Relaxed structures: amorphous SiO2/HfO2 with an oxide layer of 50% Ga and 50% La

Each slab has the added oxide between SiO2 below and HfO2 above. Learned potentials melted, quenched and relaxed it. DFT then relaxed only its middle, for up to 12 steps.

A slab (Ga4Hf24La4O108Si24), relaxed in r2SCAN:
164
Lattice="10.5 0 0 0 10.5 0 0 0 29" pbc="T T F"
O 3.287 2.171 5.248
O 3.533 9.895 5.192
O 1.272 0.677 5.281
O 3.229 7.18 5.542
O 9.991 2.781 5.635
Si 2.821 0.724 5.795
O 2.45 4.68 5.759
O 5.011 3.895 5.936
O 9.232 0.253 5.984
Si 0.002 1.269 6.042
O 7.404 2.807 6.091
Si 3.462 3.5 6.155
Si 3.416 8.642 6.223
Si 2.376 6.126 6.453
Si 8.826 3.444 6.563
O 0.836 6.633 6.615
O 8.62 5.064 6.662
Si 6.089 3.212 6.939
O 1.993 8.897 7.019
O 7.237 9.408 7.11
O 4.726 8.61 7.156
Si 8.752 9.887 7.284
O 3.221 0.674 7.401
O 6.768 6.92 7.355
Si 0.744 7.982 7.545
O 9.786 8.64 7.456
O 0.48 1.343 7.602
O 5.498 1.942 7.761
O 3.233 3.182 7.754
Si 7.53 5.58 7.778
Si 6.188 8.374 7.774
O 6.457 4.384 7.99
O 3.021 6.167 7.968
O 9.069 2.975 8.105
Si 3.953 1.817 8.303
O 8.807 0.345 8.603
Si 9.789 1.639 8.662
O 8.466 5.98 9.059
O 1.167 7.676 9.081
Si 2.548 6.831 9.396
O 6.187 8.489 9.37
O 3.574 1.656 9.853
O 3.737 7.759 9.934
O 10.241 1.674 10.203
O 10.078 4.28 10.333
Si 9.078 5.573 10.497
Si 5.024 8.559 10.478
O 2.106 5.881 10.628
O 4.668 10.094 10.731
Si 3.492 0.638 11.143
Si 10.362 2.956 11.216
O 10.099 6.674 11.195
O 7.871 5.278 11.476
O 2.201 10.344 11.618
O 1.374 2.873 11.76
Si 1.098 6.379 11.833
O 6.056 3.088 11.878
O 5.483 7.974 11.914
La 10.273 9.5 11.89
O 8.018 9.041 12.025
O 9.288 2.845 12.409
Ga 7.667 3.746 12.368
O 4.032 1.443 12.477
O 1.505 7.766 12.508
O 3.576 3.975 12.677
Si 4.766 2.855 12.763
O 1.14 5.164 12.939
Si 6.757 8.588 12.87
Si 1.997 3.75 12.98
La 3.397 8.79 13.704
O 7.07 7.266 13.797
O 5.952 9.684 13.77
O 10.102 10.296 13.873
O 7.65 4.063 14.178
O 5.212 2.848 14.379
O 1.693 3.078 14.407
O 5.414 5.353 14.716
Si 6.253 3.994 14.981
Si 6.154 6.759 15.034
La 9.976 3.939 15.294
O 5.025 7.835 15.383
O 3.829 10.283 15.352
O 9.948 6.465 15.454
O 2.077 8.095 15.638
Hf 9.55 0.171 15.691
O 8.747 2.01 15.804
O 7.86 9.262 15.768
La 3.293 1.865 15.894
Hf 5.838 9.748 15.91
O 1.055 0.629 16.258
O 7.208 6.505 16.261
Ga 1.054 6.728 16.326
Ga 8.81 7.706 16.285
O 5.99 1.166 16.469
O 6.638 3.87 16.534
O 1.434 4.941 16.579
O 10.176 9.025 16.772
Hf 1.642 9.398 17.119
Hf 7.397 2.094 17.538
O 8.584 0.469 17.845
O 9.078 3.783 17.751
O 3.577 6.354 17.839
O 3.201 0.257 17.929
O 3.828 3.285 17.917
O 5.504 9.168 17.915
Hf 7.549 5.34 18.01
O 9.012 6.773 17.954
O 1.128 7.534 18.167
Hf 2.469 4.781 18.281
O 1.231 2.831 18.68
Ga 2.069 1.293 19.009
O 6.772 3.683 18.971
O 0.923 10.354 19.043
O 6.373 6.449 19.076
O 6.01 1.377 19.174
Hf 4.73 10.319 19.263
Hf 4.57 6.92 19.404
Hf 10.037 3.599 19.53
Hf 10.207 6.904 19.512
Hf 9.527 10.436 19.471
Hf 5.001 3.158 19.574
O 0.907 5.199 19.557
O 3.83 5.028 20.02
O 8.881 5.253 20.007
O 9.076 8.6 20.049
O 3.762 8.684 20.042
O 3.546 1.614 20.082
O 9.09 1.815 20.067
O 4.894 3.418 21.684
O 10.146 3.413 21.7
O 4.895 6.92 21.68
O 10.146 6.915 21.7
O 4.893 10.421 21.683
O 10.144 10.411 21.697
O 2.368 3.418 21.882
O 7.62 3.421 21.888
O 2.365 6.918 21.877
O 7.622 6.922 21.889
O 2.366 10.415 21.878
O 7.618 10.424 21.89
Hf 3.485 1.667 22.165
Hf 8.736 1.671 22.184
Hf 3.484 5.17 22.164
Hf 8.737 5.17 22.184
Hf 3.484 8.668 22.162
Hf 8.736 8.673 22.183
Hf 0.905 3.414 23.279
Hf 6.146 3.422 23.271
Hf 0.904 6.915 23.279
Hf 6.146 6.922 23.269
Hf 0.904 10.413 23.277
Hf 6.145 10.423 23.272
O 4.855 1.674 23.64
O 4.853 5.175 23.638
O 4.854 8.672 23.636
O 2.055 1.664 23.696
O 7.296 1.674 23.706
O 10.114 1.664 23.653
O 2.052 5.169 23.696
O 7.294 5.172 23.701
O 10.109 5.163 23.657
O 2.053 8.662 23.697
O 7.293 8.674 23.702
O 10.109 8.671 23.656

A slab (Ga4Hf24La4O108Si24), relaxed in r2SCAN:
164
Lattice="10.5 0 0 0 10.5 0 0 0 29" pbc="T T F"
O 6.418 1.572 5.232
O 4.098 6.416 5.233
O 6.151 4.342 5.258
O 1.29 6.825 5.278
O 8.534 3.008 5.405
O 9.166 7.465 5.378
O 7.341 9.453 5.539
O 0.769 2.7 5.804
Si 6.956 3.012 5.802
O 6.619 6.899 5.809
O 4.811 10.078 5.797
O 10.021 4.987 5.867
Si 5.498 5.743 5.866
Si 6.309 0.128 5.992
Si 10.364 6.546 6.008
Si 2.75 7.057 5.972
Si 7.791 7.989 6.092
Si 9.867 3.431 6.213
O 2.774 8.665 6.203
O 2.642 0.963 6.262
Si 3.431 10.082 6.626
Si 2.055 2.389 6.76
O 3.116 3.634 6.781
O 6.863 2.955 7.435
O 5.06 5.32 7.372
O 2.64 6.227 7.366
O 6.517 0.387 7.577
O 10.346 6.828 7.619
Si 3.524 4.917 7.725
O 8.091 8.083 7.7
O 9.66 3.035 7.787
O 3.594 10.123 8.232
O 1.585 2.335 8.319
Si 6.589 1.735 8.462
Si 9.029 7.041 8.539
O 8.13 5.674 8.713
Si 0.245 2.941 9.014
O 5.303 2.298 9.297
O 3.566 4.401 9.255
O 1.984 8.482 9.361
O 7.761 1.367 9.476
Si 3.38 9.283 9.606
O 0.452 4.402 9.726
O 9.695 7.727 9.811
Si 4.826 3.687 10.013
O 5.997 4.804 10.097
O 4.674 8.367 10.14
O 10.166 1.981 10.194
Si 7.577 5.098 10.163
Si 0.734 8.027 10.295
Si 8.602 2.113 10.61
O 8.233 3.681 10.591
O 1.185 6.627 10.987
O 3.503 10.195 10.983
Si 0.76 5.078 11.181
O 0.477 9.283 11.237
O 7.962 6.174 11.329
O 4.376 3.302 11.512
Si 4.817 9.318 11.522
O 6.208 10.187 11.534
O 2.021 4.381 11.847
O 8.239 1.392 12.007
O 2.313 1.778 12.222
O 10.057 4.986 12.296
Si 3.018 3.25 12.396
Si 7.274 0.231 12.625
Si 8.855 6.06 12.722
Ga 9.981 9.084 12.687
O 4.699 8.62 12.956
O 9.83 7.317 13.211
O 8.275 9.544 13.168
Si 1.551 1.098 13.464
O 0.726 10.157 13.59
O 3.334 3.619 13.915
O 7.833 5.733 13.908
O 6.546 0.681 13.982
O 0.496 2.212 13.993
O 3.705 6.291 14.519
Ga 4.231 8.076 14.623
O 2.612 0.746 14.669
La 5.723 5.238 14.849
La 1.388 6.39 14.963
O 2.55 8.495 15.222
Ga 6.641 1.934 15.322
O 8.155 2.916 15.265
Hf 9.934 2.313 15.646
O 5.367 3.159 15.616
O 9.642 0.301 15.706
La 7.929 9.307 15.688
Hf 1.216 9.896 15.687
O 5.661 7.97 15.887
La 3.043 2.738 15.969
O 0.008 8.149 15.996
O 0.576 4.063 16.082
O 6.656 0.609 16.625
O 1.208 1.323 16.701
O 4.91 5.657 17.333
O 1.424 6.201 17.463
O 1.479 9.499 17.738
O 4.314 1.974 17.902
O 4.14 9.416 17.88
O 9.663 2.429 17.95
Hf 0.442 4.528 17.978
O 9.428 6.027 17.983
Hf 5.238 7.632 18.011
Hf 0.242 7.766 18.125
O 9.462 9.578 18.114
Hf 5.502 0.386 18.241
Hf 0.381 0.657 18.393
O 6.743 8.996 18.375
O 1.924 3.388 18.589
Ga 5.534 4.798 18.807
O 7.198 3.982 19.052
O 6.518 6.454 19.169
O 7.129 0.904 19.421
Hf 3.273 2.342 19.595
Hf 8.408 2.487 19.566
Hf 8.326 5.838 19.614
Hf 2.871 9.274 19.574
Hf 8.212 9.584 19.626
O 1.885 0.734 19.663
O 1.406 7.974 19.712
O 9.191 7.714 19.942
O 4.334 7.859 19.883
O 4.478 3.975 20.018
O 9.663 4.205 19.988
O 4.434 0.583 20.074
O 9.585 0.726 20.074
O 3.175 2.435 21.698
O 8.425 2.435 21.701
O 3.175 5.937 21.699
O 8.425 5.936 21.701
O 3.176 9.435 21.698
O 8.425 9.433 21.7
O 0.452 2.432 21.901
O 5.704 2.434 21.896
O 0.453 5.931 21.899
O 5.704 5.933 21.895
O 0.453 9.432 21.898
O 5.703 9.434 21.895
Hf 4.592 0.685 22.183
Hf 9.842 0.68 22.186
Hf 4.592 4.184 22.181
Hf 9.841 4.181 22.187
Hf 4.591 7.684 22.181
Hf 9.84 7.681 22.186
Hf 1.928 2.431 23.286
Hf 7.177 2.433 23.286
Hf 1.928 5.931 23.286
Hf 7.178 5.933 23.286
Hf 1.929 9.43 23.285
Hf 7.176 9.433 23.285
O 0.783 0.68 23.711
O 3.225 0.683 23.655
O 6.032 0.684 23.708
O 8.474 0.682 23.658
O 0.783 4.182 23.714
O 3.224 4.183 23.654
O 6.032 4.185 23.709
O 8.473 4.184 23.66
O 0.784 7.681 23.71
O 3.225 7.684 23.657
O 6.033 7.684 23.707
O 8.474 7.684 23.66

A slab (Ga4Hf24La4O108Si24), relaxed in r2SCAN:
164
Lattice="10.5 0 0 0 10.5 0 0 0 29" pbc="T T F"
O 5.259 4.156 5.249
O 2.559 4.74 5.179
O 4.433 6.752 5.193
O 10.474 4.151 5.516
Si 4.066 5.213 5.627
O 2.59 8.597 5.626
O 5.955 1.586 5.734
O 5.133 9.379 5.689
O 7.864 3.404 5.927
O 10.284 9.016 5.904
Si 4.122 8.143 6.032
Si 6.244 3.152 6.113
Si 1.242 4.993 6.131
O 0.971 6.608 6.162
O 7.634 10.082 6.19
Si 6.064 0.06 6.347
Si 1.165 8.214 6.333
Si 9.262 3.897 6.591
Si 8.955 9.348 6.83
O 3.843 5.244 7.226
O 9.126 5.378 7.233
O 8.441 7.936 7.403
O 4.256 7.725 7.63
O 5.896 3.523 7.659
O 1.379 4.453 7.683
O 5.434 0.229 7.847
O 9.848 2.943 7.806
O 1.408 8.662 7.867
O 6.817 6.023 8.007
O 9.446 10.3 8.044
Si 8.358 6.497 8.083
Si 3.867 6.323 8.42
Si 6.134 4.733 8.721
Si 0.545 3.571 8.78
O 2.577 6.742 9.265
Si 2.158 8.382 9.277
Si 4.662 10.365 9.257
O 4.82 5.492 9.436
O 3.489 9.251 9.351
Si 10.005 0.039 9.508
O 1.136 0.208 9.488
O 1.675 2.695 9.502
O 8.849 6.786 9.634
O 3.758 1.158 9.69
O 10.247 4.373 9.903
O 6.964 4.248 9.991
Si 2.191 1.306 10.133
O 9.365 1.351 10.18
O 9.475 9.266 10.3
O 5.783 9.79 10.272
O 1.418 8.338 10.683
Si 8.926 7.877 10.86
Si 10.189 4.426 11.539
O 7.472 8.121 11.52
Si 7.31 4.119 11.577
Si 5.98 8.841 11.604
O 2.008 1.202 11.713
Si 9.026 1.727 11.723
La 3.123 5.71 11.719
O 7.605 2.54 11.788
O 8.664 4.981 11.887
O 4.891 7.7 11.921
O 3.82 3.599 12.04
O 0.94 5.212 12.052
O 9.954 7.621 12.146
O 10.109 2.904 12.163
Si 1.043 8.178 12.266
O 6.164 4.551 12.621
O 9.044 0.63 12.838
O 6.043 9.812 12.904
O 2.194 7.409 13.035
O 0.887 9.644 12.956
Si 1.843 0.462 13.144
Si 4.853 3.713 13.255
O 3.31 0.022 13.68
Ga 5.066 0.58 13.884
O 5.39 2.338 13.894
O 1.117 1.414 14.241
O 4.15 4.788 14.31
La 4.711 7.984 14.427
La 8.733 8.753 14.369
La 9.06 2.304 14.793
O 6.897 7.337 14.935
O 8.382 0.306 15.244
O 5.446 10.157 15.433
O 10.427 7.62 15.593
O 0.997 4.929 15.748
O 3.068 7.013 15.742
Hf 2.899 4.996 15.967
Hf 1.778 1.262 16.167
Ga 1.621 8.062 16.32
O 1.922 9.83 16.314
O 7.273 2.418 16.481
O 3.124 2.776 16.474
Hf 6.966 0.223 16.634
O 0.034 2.186 16.632
Ga 10.389 6.083 16.775
Ga 7.153 7.205 16.802
O 7.728 8.93 16.913
O 8.588 6.199 17.474
O 5.618 6.598 17.553
O 1.289 6.976 17.806
O 5.465 1.042 18.016
O 3.323 4.959 17.973
O 8.411 0.934 18.154
O 1.811 1.339 18.242
O 0.009 4.791 18.286
Hf 6.987 2.535 18.492
Hf 3.455 2.835 18.539
Hf 0.04 2.749 18.59
O 5.361 3.743 18.945
O 8.585 3.568 19.183
Hf 5.137 5.772 19.242
O 1.798 3.599 19.412
Hf 1.697 5.706 19.39
O 10.461 9.417 19.415
O 3.405 9.461 19.427
Hf 8.806 5.565 19.487
O 6.852 9.329 19.557
Hf 8.634 10.244 19.699
Hf 1.663 10.377 19.676
Hf 5.159 10.402 19.696
O 6.982 6.295 19.969
O 10.419 1.43 20.107
O 3.62 1.506 20.096
O 3.452 6.531 20.061
O 10.438 6.516 20.145
O 6.912 1.375 20.172
O 1.706 0.164 21.741
O 5.205 0.165 21.741
O 8.708 0.164 21.741
O 1.705 5.415 21.739
O 5.206 5.415 21.739
O 8.707 5.415 21.738
O 1.706 2.69 21.933
O 5.206 2.69 21.935
O 8.703 2.69 21.933
O 1.705 7.942 21.931
O 5.206 7.941 21.934
O 8.705 7.941 21.933
Hf 3.455 1.575 22.224
Hf 6.955 1.576 22.224
Hf 10.454 1.575 22.223
Hf 3.455 6.826 22.221
Hf 6.955 6.826 22.222
Hf 10.455 6.825 22.221
Hf 1.706 4.161 23.322
Hf 5.206 4.162 23.322
Hf 8.705 4.162 23.322
Hf 1.706 9.411 23.323
Hf 5.206 9.412 23.324
Hf 8.707 9.411 23.324
O 3.455 0.205 23.699
O 6.955 0.204 23.698
O 10.456 0.206 23.698
O 3.456 3.014 23.748
O 10.455 3.014 23.745
O 3.454 5.456 23.696
O 6.957 5.455 23.695
O 10.454 5.456 23.696
O 3.455 8.264 23.747
O 6.956 8.263 23.749
O 10.456 8.263 23.747
O 6.955 3.013 23.751

A slab (Ga4Hf24La4O108Si24), relaxed in r2SCAN:
164
Lattice="10.5 0 0 0 10.5 0 0 0 29" pbc="T T F"
O 8.712 0.802 5.288
O 0.924 1.578 5.403
O 3.072 6.178 5.444
O 3.571 0.845 5.455
O 9.361 3.34 5.53
O 2.744 3.464 5.544
O 8.337 8.736 5.729
O 6.132 10.405 5.686
Si 9.87 1.815 5.868
O 0.664 5.128 5.851
O 8.807 6.131 5.939
O 4.128 8.732 5.914
Si 2.43 1.911 5.972
Si 7.721 10.218 6.032
Si 2.249 4.91 6.092
Si 4.583 10.281 6.213
Si 9.651 4.77 6.274
Si 3.612 7.319 6.5
Si 8.448 7.494 6.77
O 4.711 6.505 7.378
O 9.931 1.533 7.471
O 7.008 7.413 7.464
O 2.352 7.602 7.51
O 2.51 1.845 7.599
O 7.852 10.403 7.644
O 2.392 4.998 7.717
O 4.439 0.126 7.816
O 9.295 4.494 7.846
O 9.434 7.773 8.048
O 7.606 2.42 8.14
O 6.715 4.896 8.228
Si 6.062 6.389 8.239
Si 8.604 1.15 8.325
Si 2.115 6.365 8.549
Si 3.667 1.329 8.618
Si 7.96 3.932 8.599
O 4.771 2.489 8.994
O 0.662 6.447 9.16
Si 10.129 7.645 9.471
O 8.973 0.74 9.847
O 5.852 6.76 9.829
O 3.131 0.537 9.914
O 3.002 6.622 9.895
O 0.15 9.143 9.906
O 8.172 3.917 10.163
Si 10.186 0.022 10.647
Si 4.736 2.913 10.601
O 0.822 1.189 10.76
O 5.223 4.429 10.82
O 9.457 6.984 10.787
Si 2.384 1.317 11.102
O 3.118 2.778 11.142
Si 5.572 5.957 11.228
O 5.637 1.917 11.448
Si 2.838 7.019 11.453
O 2.763 8.612 11.839
Si 10.261 6.16 11.965
O 1.417 6.484 12.099
O 4.26 6.513 12.055
O 10.058 4.616 12.195
O 6.861 6.005 12.223
O 9.761 10.168 12.171
La 7.995 3.467 12.271
O 2.657 0.621 12.562
O 7.778 1.153 13.106
Si 2.832 9.572 13.122
O 9.619 6.914 13.296
Si 9.256 0.625 13.402
La 5.502 1.195 13.622
O 10.222 1.908 13.596
O 5.895 3.418 13.719
Ga 7.815 6.518 13.696
O 4.21 9.599 13.98
O 1.809 9.277 14.377
O 8.017 4.84 14.72
La 1.432 2.764 14.788
O 9.176 10.185 14.751
La 0.772 6.965 14.995
O 3.02 6.556 15.119
O 7.624 7.406 15.246
O 3.351 1.262 15.375
Ga 6.535 3.743 15.364
O 0.733 4.761 15.821
Hf 3.224 9.944 15.854
O 0.58 0.96 16.048
O 6.269 1.921 15.973
O 5.394 5.425 15.951
Si 4.292 6.64 16.038
Si 10.022 10.198 16.098
O 4.739 8.224 16.229
Ga 7.912 5.936 16.3
O 0.003 8.69 16.458
O 7.267 4.139 17.167
O 9.317 6.142 17.507
O 9.434 0.136 17.579
O 1.836 3.043 17.602
O 4.385 10.323 17.629
O 4.067 6.402 17.715
O 1.853 10.01 17.692
O 6.893 10.158 17.743
Hf 5.741 1.422 17.775
O 9.8 3.141 17.841
Hf 0.53 4.842 17.825
O 1.395 6.779 17.833
O 6.797 6.796 17.819
O 4.673 3.227 17.884
Hf 5.789 8.563 18.049
Hf 0.552 1.514 18.108
Hf 5.657 5.014 18.127
Ga 0.712 8.474 18.245
O 7.255 1.713 19.119
Hf 8.315 10.277 19.248
Hf 3.165 3.134 19.255
Hf 8.415 3.371 19.267
Hf 8.363 6.719 19.279
Hf 3.139 10.194 19.332
O 1.947 4.829 19.395
Hf 2.884 6.622 19.356
O 1.987 1.401 19.548
O 9.77 8.5 19.469
O 7.181 4.98 19.571
O 4.538 8.48 19.633
O 7.28 8.498 19.567
O 4.519 1.389 19.709
O 9.772 5.024 19.734
O 2.009 8.459 19.689
O 9.752 1.393 19.766
O 4.437 4.986 19.789
O 3.377 3.201 21.385
O 8.631 3.22 21.384
O 3.382 6.691 21.391
O 8.634 6.719 21.383
O 3.376 10.214 21.394
O 8.628 10.208 21.392
O 0.653 3.213 21.586
O 5.905 3.21 21.572
O 0.661 6.713 21.583
O 5.907 6.707 21.574
O 0.655 10.21 21.599
O 5.901 10.211 21.588
Hf 4.785 1.462 21.875
Hf 10.042 1.463 21.877
Hf 4.786 4.957 21.869
Hf 10.041 4.965 21.87
Hf 4.793 8.456 21.872
Hf 10.041 8.46 21.882
Hf 2.125 3.209 22.973
Hf 7.37 3.215 22.965
Hf 2.125 6.704 22.976
Hf 7.375 6.71 22.965
Hf 2.126 10.208 22.982
Hf 7.373 10.212 22.973
O 8.661 1.469 23.339
O 3.415 4.948 23.345
O 8.662 4.969 23.335
O 3.417 8.452 23.339
O 8.665 8.461 23.348
O 0.975 1.463 23.407
O 3.416 1.462 23.351
O 6.223 1.468 23.398
O 0.972 4.963 23.403
O 6.22 4.961 23.394
O 0.977 8.455 23.412
O 6.226 8.458 23.396

A slab (Ga4Hf24La4O108Si24), relaxed in r2SCAN:
164
Lattice="10.5 0 0 0 10.5 0 0 0 29" pbc="T T F"
O 4.519 5.859 5.185
O 6.736 7.377 5.324
O 4.384 8.617 5.287
O 4.951 3.143 5.519
O 5.227 0.574 5.721
O 8.844 5.83 5.662
Si 5.155 7.275 5.708
O 8.979 3.137 5.861
O 2.621 10.382 5.974
O 0.638 4.596 6.119
Si 4.517 4.554 6.176
Si 4.161 9.939 6.193
Si 8.043 7.101 6.259
O 9.036 8.365 6.321
O 8.569 0.456 6.367
O 1.422 2.11 6.429
Si 9.541 4.578 6.378
Si 5.426 1.963 6.537
Si 8.461 1.982 6.883
O 3.075 4.313 6.869
Si 1.598 0.597 7.009
Si 1.624 3.633 6.983
O 6.899 2.22 7.102
Si 9.264 9.726 7.157
O 0.322 10.137 7.202
O 5.689 4.797 7.283
O 5.017 7.252 7.334
O 7.51 6.721 7.756
O 4.37 9.854 7.833
O 4.508 1.939 7.89
O 9.303 4.631 8.011
Si 6.006 6.187 8.055
O 9.339 2.092 8.264
O 2.257 0.732 8.488
O 1.1 3.578 8.536
O 8.564 9.489 8.625
Si 3.866 0.668 8.674
Si 10.008 3.449 8.896
O 5.734 5.928 9.606
O 4.396 0.489 10.143
Si 8.621 9.563 10.267
O 9.648 3.588 10.496
O 7.46 8.493 10.623
O 10.101 8.979 10.835
O 8.367 0.478 10.989
Si 5.028 5.59 11.002
O 9.211 6.11 11.028
O 4.787 3.997 11.234
O 3.781 6.617 11.225
Ga 7.743 7.026 11.541
Si 9.93 4.812 11.617
Si 3.984 0.266 11.668
O 1.066 4.72 11.824
O 2.437 0.634 11.859
O 6.209 5.985 12.072
O 4.199 9.205 12.077
Si 3.393 7.794 12.315
O 1.792 8.084 12.254
Si 0.301 8.783 12.277
O 4.844 1.442 12.397
La 8.1 2.118 12.559
Si 4.717 3.072 12.623
O 0.817 2.329 12.925
Si 1.605 3.756 13.041
O 0.364 10.22 13.049
O 3.218 3.511 13.146
O 9.294 4.509 13.097
Si 1.51 0.86 13.172
O 9.84 7.822 13.21
O 7.252 7.818 13.258
O 5.975 3.323 13.57
O 3.992 7.162 13.717
Ga 5.814 6.757 13.793
Si 8.556 8.158 14.202
O 1.265 4.535 14.407
O 2.342 0.793 14.527
O 8.571 9.666 14.622
O 8.428 2.036 14.666
Hf 9.99 5.422 14.999
O 8.512 6.877 15.229
O 5.966 5.711 15.257
O 0.755 6.809 15.58
La 3.078 5.481 15.757
O 6.33 8.46 15.922
Hf 8.992 0.609 15.981
O 6.674 0.679 15.951
O 0.216 1.769 16.082
La 6.446 3.019 16.103
Ga 1.641 0.443 16.191
O 4.339 3.79 16.442
O 0.154 9.758 16.38
O 2.737 9.309 16.479
O 9.475 4.434 16.596
Ga 1.143 8.234 16.688
Hf 6.831 6.706 16.786
Si 6.506 9.822 16.768
O 1.877 3.827 17.121
O 8.02 9.762 17.484
O 8.652 2.003 17.643
Hf 0.147 3.068 17.636
O 2.334 6.865 17.574
O 5.034 7.133 17.785
O 8.488 7.149 17.902
O 5.328 9.83 17.899
O 1.925 1.29 17.955
O 5.184 1.975 17.989
Hf 3.457 3.033 18.165
O 6.606 5.142 18.207
Hf 3.614 8.634 18.177
O 1.531 8.793 18.77
O 0.414 4.944 18.987
O 3.695 4.76 19.159
Hf 8.487 8.649 19.266
La 8.696 5.303 19.421
Hf 1.508 6.542 19.416
Hf 5.265 0.755 19.537
Hf 8.546 1.198 19.49
Hf 5.149 6.02 19.465
O 9.943 10.128 19.527
Hf 1.515 0.191 19.598
O 3.511 10.068 19.639
O 10.357 2.254 19.77
O 7.147 10.17 19.803
O 3.494 7.322 19.945
O 3.506 2.098 20.021
O 6.968 7.32 20.011
O 10.197 7.366 19.981
O 6.913 2.258 20.051
O 1.663 0.943 21.633
O 5.156 0.941 21.634
O 8.65 0.94 21.635
O 1.66 6.199 21.608
O 5.153 6.194 21.613
O 8.652 6.196 21.609
O 1.66 3.469 21.818
O 5.155 3.467 21.829
O 8.656 3.466 21.824
O 1.662 8.726 21.806
O 5.165 8.724 21.809
O 8.66 8.724 21.807
Hf 3.407 2.351 22.12
Hf 6.905 2.353 22.122
Hf 10.408 2.355 22.116
Hf 3.412 7.607 22.088
Hf 6.91 7.606 22.091
Hf 10.411 7.609 22.087
Hf 1.659 4.947 23.197
Hf 5.156 4.947 23.204
Hf 8.657 4.947 23.199
Hf 1.663 10.185 23.211
Hf 5.162 10.185 23.213
Hf 8.66 10.185 23.212
O 3.409 0.979 23.595
O 6.905 0.981 23.596
O 10.409 0.98 23.586
O 3.404 3.797 23.641
O 6.908 3.8 23.639
O 10.41 3.799 23.633
O 3.405 6.239 23.566
O 6.905 6.239 23.567
O 10.407 6.239 23.558
O 3.413 9.035 23.625
O 6.914 9.036 23.63
O 10.412 9.037 23.625

A slab (Ga4Hf24La4O108Si24), relaxed in r2SCAN:
164
Lattice="10.5 0 0 0 10.5 0 0 0 29" pbc="T T F"
O 7.79 6.24 5.369
O 4.939 6.402 5.421
O 10.41 6.859 5.36
O 6.233 4.165 5.594
O 9.533 4.225 5.7
O 2.525 7.428 5.744
O 0.733 9.463 5.731
O 2.498 0.951 5.909
Si 6.339 5.727 5.925
O 10.414 1.648 6.016
O 7.831 2.153 5.991
Si 9.263 5.832 5.952
Si 0.988 7.881 6.08
O 5.089 1.95 6.153
Si 1.001 0.464 6.357
Si 9.294 2.764 6.425
Si 6.422 2.822 6.462
Si 3.802 6.824 6.536
Si 3.625 1.691 6.821
O 2.949 3.075 7.308
O 6.349 5.993 7.531
O 4.55 7.909 7.501
O 3.467 5.588 7.57
O 9.305 6.053 7.576
O 0.857 7.606 7.682
O 1.061 4.887 7.919
O 0.977 0.293 7.963
O 9.174 3.035 8.049
O 6.599 3.22 8.049
O 7.126 8.416 8.006
O 3.947 0.714 8.055
Si 2.572 4.368 8.182
Si 5.906 7.375 8.236
Si 0.24 6.236 8.312
O 9.079 9.995 8.695
O 6.504 0.295 8.799
Si 7.905 3.385 9.026
Si 7.565 9.588 9.025
Si 0.092 0.114 9.302
Si 4.991 0.774 9.284
O 2.456 3.748 9.657
O 4.812 2.308 9.811
O 8.054 4.831 9.843
O 5.647 7.094 9.776
O 0.184 6.293 9.896
O 0.513 1.581 9.974
O 7.714 2.382 10.334
O 4.528 10.237 10.431
O 0.497 9.57 10.473
Si 1.52 2.713 10.576
O 7.394 8.954 10.562
Si 6.362 7.77 11.039
O 0.464 3.793 11.182
Si 0.441 5.424 11.244
Si 4.302 2.818 11.287
Si 8.113 5.265 11.42
O 2.787 2.136 11.473
O 4.126 4.407 11.667
O 1.845 5.93 11.807
O 7.146 6.551 11.793
Si 7.239 2.474 11.934
Si 4.223 9.611 11.897
O 9.546 5.707 12.032
O 5.166 8.249 11.982
O 2.67 9.169 11.991
Si 1.079 9.527 12.033
O 5.62 2.34 12.121
O 7.609 4.05 12.357
O 0.703 0.466 12.719
Si 3.041 5.186 12.652
O 8.045 1.52 12.925
O 0.325 8.474 12.986
O 4.685 10.493 13.124
O 3.709 6.361 13.491
O 2.351 4.118 13.615
La 8.85 9.849 13.577
O 7.023 8.698 14.035
La 5.902 6.504 14.247
Ga 1.002 0.821 14.525
Ga 5.535 9.707 14.548
O 6.18 3.641 14.701
O 0.36 2.477 14.903
La 2.375 7.879 15.01
La 8.463 3.499 15.116
O 2.499 10.434 15.083
O 4.568 8.28 15.221
O 6.034 0.679 15.522
Ga 5.117 2.433 15.454
Hf 1.724 3.875 15.477
O 10.11 10.382 15.484
O 10.389 4.983 15.69
O 3.277 2.374 15.831
O 7.269 5.841 15.855
O 2.669 5.68 16.153
Hf 3.006 0.488 16.979
O 8.404 1.602 17.203
O 1.911 9.122 17.192
O 5.594 2.359 17.256
O 8.135 9.569 17.416
Hf 9.9 0.259 17.492
O 1.223 1.155 17.514
O 1.29 3.824 17.539
O 8.408 4.116 17.471
Hf 6.592 0.571 17.641
O 4.783 10.032 17.59
O 4.924 4.891 17.724
Hf 10.222 5.255 17.694
Hf 6.865 5.572 17.75
Ga 3.113 5.568 17.957
O 1.095 6.518 18.325
O 8.767 6.601 18.266
O 6.364 7.361 18.524
O 3.315 1.859 18.739
O 3.468 7.218 18.724
Hf 4.913 3.184 18.96
Hf 1.605 8.309 18.953
Hf 8.198 8.345 18.981
Hf 4.827 8.625 19.045
Hf 1.422 2.619 19.065
Hf 8.404 2.833 19.071
O 10.161 9.273 19.138
O 10.033 1.602 19.218
O 6.67 1.769 19.305
O 10.115 4.211 19.5
O 3.078 4.336 19.462
O 6.75 4.354 19.499
O 6.63 9.669 19.512
O 3.084 9.623 19.578
O 1.391 3.165 21.141
O 4.888 3.164 21.141
O 8.389 3.165 21.142
O 1.387 8.415 21.142
O 4.89 8.415 21.144
O 8.389 8.415 21.144
O 1.391 0.44 21.337
O 4.892 0.439 21.336
O 8.389 0.439 21.341
O 1.393 5.69 21.334
O 4.889 5.689 21.337
O 8.39 5.688 21.34
Hf 3.14 4.575 21.626
Hf 6.639 4.576 21.625
Hf 10.141 4.576 21.625
Hf 3.14 9.827 21.626
Hf 6.64 9.826 21.63
Hf 10.14 9.825 21.628
Hf 1.391 1.912 22.724
Hf 4.891 1.91 22.724
Hf 8.39 1.911 22.726
Hf 1.392 7.16 22.724
Hf 4.89 7.16 22.726
Hf 8.391 7.16 22.726
O 3.14 3.204 23.097
O 6.636 3.203 23.096
O 10.141 3.202 23.095
O 10.143 6.011 23.15
O 3.136 8.454 23.096
O 6.639 8.453 23.102
O 10.14 8.45 23.099
O 3.141 0.764 23.15
O 6.639 0.763 23.155
O 10.141 0.763 23.151
O 3.141 6.013 23.153
O 6.638 6.014 23.15
